Relaxed structures: P63/mmc Ru(10-10) on P42/mnm MgF2(110)

5 cells of Ru(10-10) on 3 of MgF2(110), with [2-423] along [1-11]; the film is strained by +4.0% and −1.7% in the plane and −0.5% along its normal. The learned potential PET-MAD placed the film on the substrate, for up to three pairs of terminations. DFT then relaxed up to 6 Å on each side of the interface, with the rest of the substrate held and the rest of the film rigid, and the same atoms of each slab alone.

The interface (F72Mg36Ru50), relaxed in r2SCAN+rVV10:
158
Lattice="3.0267 6.4861 0 -6.0533 6.4861 0 0 0 44.8" pbc="T T F"
F -0.003 0.006 7.159
F -3.029 6.492 7.159
F -0.003 6.492 7.159
F -1.511 4.469 8.346
F 1.515 4.469 8.346
Mg -4.542 6.487 8.31
Mg -1.515 6.487 8.31
Mg 1.512 6.487 8.31
F -1.511 10.955 8.346
F -1.512 2.018 8.358
F -4.538 8.504 8.358
F -1.512 8.504 8.358
Mg -3.025 3.244 8.565
Mg 0.002 3.244 8.565
Mg -3.025 9.73 8.565
F -3.029 6.482 9.716
F -0.002 6.482 9.716
F 3.025 6.482 9.716
F -3.027 3.248 10.472
F 0 3.248 10.472
F -3.027 9.734 10.472
Mg 0 0 11.689
F -4.539 5.201 11.727
F -1.513 5.201 11.727
F 1.514 5.201 11.727
Mg -3.026 6.486 11.689
Mg 0 6.486 11.689
F -4.539 7.774 11.722
F -1.513 7.774 11.722
F 1.514 7.774 11.722
Mg -1.513 3.245 11.769
Mg 1.513 3.245 11.769
Mg -1.513 9.731 11.769
F -3.027 3.243 13.02
F 0 3.243 13.02
F -3.027 9.729 13.02
F 0 0 13.703
F -3.027 6.486 13.703
F 0 6.486 13.703
F -1.513 1.963 14.983
Mg -3.027 3.243 14.983
Mg 0 3.243 14.983
F -1.513 4.523 14.983
F 1.513 4.523 14.983
Mg -4.54 6.486 14.983
Mg -1.513 6.486 14.983
Mg 1.513 6.486 14.983
F -4.54 8.45 14.983
F -1.513 8.45 14.983
Mg -3.027 9.729 14.983
F -1.513 11.009 14.983
F 0 0 16.263
F -3.027 6.486 16.263
F 0 6.486 16.263
F -3.027 3.243 16.946
F 0 3.243 16.946
F -3.027 9.729 16.946
Mg 0 0 18.226
Mg -1.513 3.243 18.226
Mg 1.513 3.243 18.226
F -4.54 5.206 18.226
F -1.513 5.206 18.226
F 1.513 5.206 18.226
Mg -3.027 6.486 18.226
Mg 0 6.486 18.226
F -4.54 7.766 18.226
F -1.513 7.766 18.226
F 1.513 7.766 18.226
Mg -1.513 9.729 18.226
F -3.027 3.243 19.506
F 0 3.243 19.506
F -3.027 9.729 19.506
F 0 0 20.189
F -3.027 6.486 20.189
F 0 6.486 20.189
Mg 0 3.243 21.442
F -1.518 1.961 21.479
F -1.518 4.524 21.473
F 1.518 4.524 21.478
Mg -4.535 6.486 21.49
Mg -1.518 6.485 21.49
Mg 1.513 6.486 21.49
F -4.536 8.448 21.474
F -1.514 8.444 21.461
Mg -3.019 9.728 21.468
Mg -0.008 9.73 21.468
F -1.514 11.014 21.461
F -3.027 6.484 22.799
F -0.008 6.498 22.786
F -3.019 12.956 22.786
F -0.001 3.244 23.378
F -2.987 9.721 23.43
F -0.041 9.74 23.43
Mg -1.522 3.238 24.647
Mg -4.534 9.733 24.646
F -1.514 5.212 24.746
F 1.494 5.234 24.738
F 1.531 7.737 24.735
F -4.54 7.758 24.745
F -4.522 5.216 24.803
Mg -6.046 6.479 24.776
Mg -3.027 6.485 24.815
Mg -0.008 6.492 24.777
F -1.533 7.755 24.799
Mg -1.514 9.728 24.807
F -0.001 3.241 25.842
F 0.077 9.528 25.947
F -3.106 9.925 25.947
Ru -4.202 5.877 27.918
Ru -1.856 7.082 27.917
Ru 0.555 8.435 27.874
Ru -3.587 11.009 27.876
Ru -0.002 3.236 27.955
Ru -0.313 0.618 28.592
Ru -2.135 4.549 28.621
Ru 0.308 5.856 28.592
Ru -3.923 8.41 28.621
Ru -1.516 9.722 28.652
Ru -1.229 2.57 30.103
Ru 1.224 3.903 30.102
Ru -3.03 6.479 30.138
Ru -0.589 7.783 30.134
Ru -2.442 11.663 30.133
Ru -3.331 3.89 30.881
Ru -0.899 5.181 30.873
Ru 1.511 6.479 30.88
Ru -5.159 7.777 30.873
Ru -2.727 9.068 30.881
Ru -0.003 3.236 32.452
Ru -4.238 5.831 32.463
Ru -1.821 7.127 32.463
Ru 0.598 8.425 32.46
Ru -3.631 11.019 32.46
Ru -0.306 0.642 33.206
Ru -2.122 4.534 33.206
Ru 0.3 5.831 33.206
Ru -3.937 8.425 33.206
Ru -1.516 9.723 33.206
Ru -1.213 2.587 34.787
Ru 1.208 3.884 34.787
Ru -3.029 6.479 34.787
Ru -0.608 7.776 34.787
Ru -2.424 11.667 34.787
Ru -3.332 3.883 35.551
Ru -0.911 5.181 35.551
Ru 1.51 6.478 35.551
Ru -5.148 7.775 35.551
Ru -2.727 9.072 35.551
Ru -0.003 3.235 37.069
Ru -4.24 5.83 37.069
Ru -1.819 7.127 37.069
Ru 0.603 8.424 37.069
Ru -3.635 11.018 37.069
Ru -0.305 0.641 37.719
Ru -2.121 4.533 37.719
Ru 0.3 5.83 37.719
Ru -3.938 8.424 37.719
Ru -1.516 9.722 37.719

The strained slab of P63/mmc Ru(10-10) alone (Ru50), relaxed in r2SCAN+rVV10:
50
Lattice="3.0267 6.4861 0 -6.0533 6.4861 0 0 0 23.04" pbc="T T F"
Ru -0.004 3.236 6.622
Ru -4.241 5.83 6.622
Ru -1.82 7.128 6.622
Ru 0.602 8.425 6.622
Ru -3.636 11.019 6.622
Ru -0.306 0.641 7.284
Ru -2.122 4.533 7.284
Ru 0.299 5.83 7.284
Ru -3.938 8.424 7.284
Ru -1.517 9.722 7.284
Ru -1.214 2.586 8.809
Ru 1.207 3.884 8.809
Ru -3.03 6.478 8.809
Ru -0.609 7.775 8.809
Ru -2.425 11.667 8.809
Ru -3.332 3.885 9.563
Ru -0.911 5.182 9.563
Ru 1.51 6.479 9.563
Ru -5.148 7.777 9.563
Ru -2.727 9.074 9.563
Ru -0.003 3.236 11.147
Ru -4.24 5.831 11.147
Ru -1.819 7.128 11.147
Ru 0.602 8.425 11.147
Ru -3.635 11.02 11.147
Ru -0.306 0.642 11.89
Ru -2.122 4.534 11.89
Ru 0.3 5.831 11.89
Ru -3.938 8.425 11.89
Ru -1.516 9.723 11.89
Ru -1.214 2.587 13.472
Ru 1.208 3.884 13.472
Ru -3.03 6.479 13.472
Ru -0.608 7.776 13.472
Ru -2.424 11.667 13.472
Ru -3.333 3.883 14.235
Ru -0.911 5.181 14.235
Ru 1.51 6.478 14.235
Ru -5.149 7.775 14.235
Ru -2.727 9.072 14.235
Ru -0.003 3.235 15.753
Ru -4.24 5.83 15.753
Ru -1.819 7.127 15.753
Ru 0.602 8.424 15.753
Ru -3.635 11.018 15.753
Ru -0.306 0.641 16.403
Ru -2.122 4.533 16.403
Ru 0.3 5.83 16.403
Ru -3.938 8.424 16.403
Ru -1.516 9.722 16.403
